Relaxed surfaces of CuGa2AsTe2 (I-4m2)

Miller indices refer to the conventional cell with roughly a = 4.2 Å, c = 18.0 Å. A slab's termination, or an adsorbate's site, needn't be the most stable one. Unless it was free, the lattice is the bulk crystal's, which may come from another functional.

A (100) slab (8 As, 8 Cu, 16 Ga and 16 Te atoms), relaxed in r2SCAN+rVV10 with the first 24 atoms held:
48
Lattice="4.099 0 0 0 17.6984 0 0 0 28.6066" pbc="T T F"
Cu 0 0 11.229
As 2.05 4.425 11.229
Ga 0 5.777 11.229
Te 2.05 10.322 11.229
Ga 0 11.922 11.229
Te 2.05 16.225 11.229
Te 0 1.473 13.279
Ga 2.05 3.073 13.279
Te 0 7.376 13.279
Cu 2.05 8.849 13.279
As 0 13.274 13.279
Ga 2.05 14.626 13.279
Cu 0 0 15.328
As 2.05 4.425 15.328
Ga 0 5.777 15.328
Te 2.05 10.322 15.328
Ga 0 11.922 15.328
Te 2.05 16.225 15.328
Te 0 1.473 17.378
Ga 2.05 3.073 17.378
Te 0 7.376 17.378
Cu 2.05 8.849 17.378
As 0 13.274 17.378
Ga 2.05 14.626 17.378
Te 2.05 10.272 6.737
Te 2.05 15.948 6.798
As 2.05 4.26 6.967
Cu 0 17.172 7.523
Ga 0 5.406 7.593
Ga 0 11.513 7.698
Cu 2.05 9.022 9.022
Ga 2.05 14.728 9.027
Te 0 1.407 9.095
Ga 2.05 3.062 9.13
Te 0 7.485 9.165
As 0 13.321 9.248
As 2.05 4.472 19.359
Te 2.05 16.334 19.442
Te 2.05 10.256 19.511
Ga 0 11.911 19.477
Cu 0 0.173 19.585
Ga 0 5.879 19.579
Ga 2.05 2.664 20.909
Ga 2.05 14.255 21.014
Cu 2.05 8.323 21.084
As 0 13.109 21.64
Te 0 7.099 21.808
Te 0 1.423 21.869
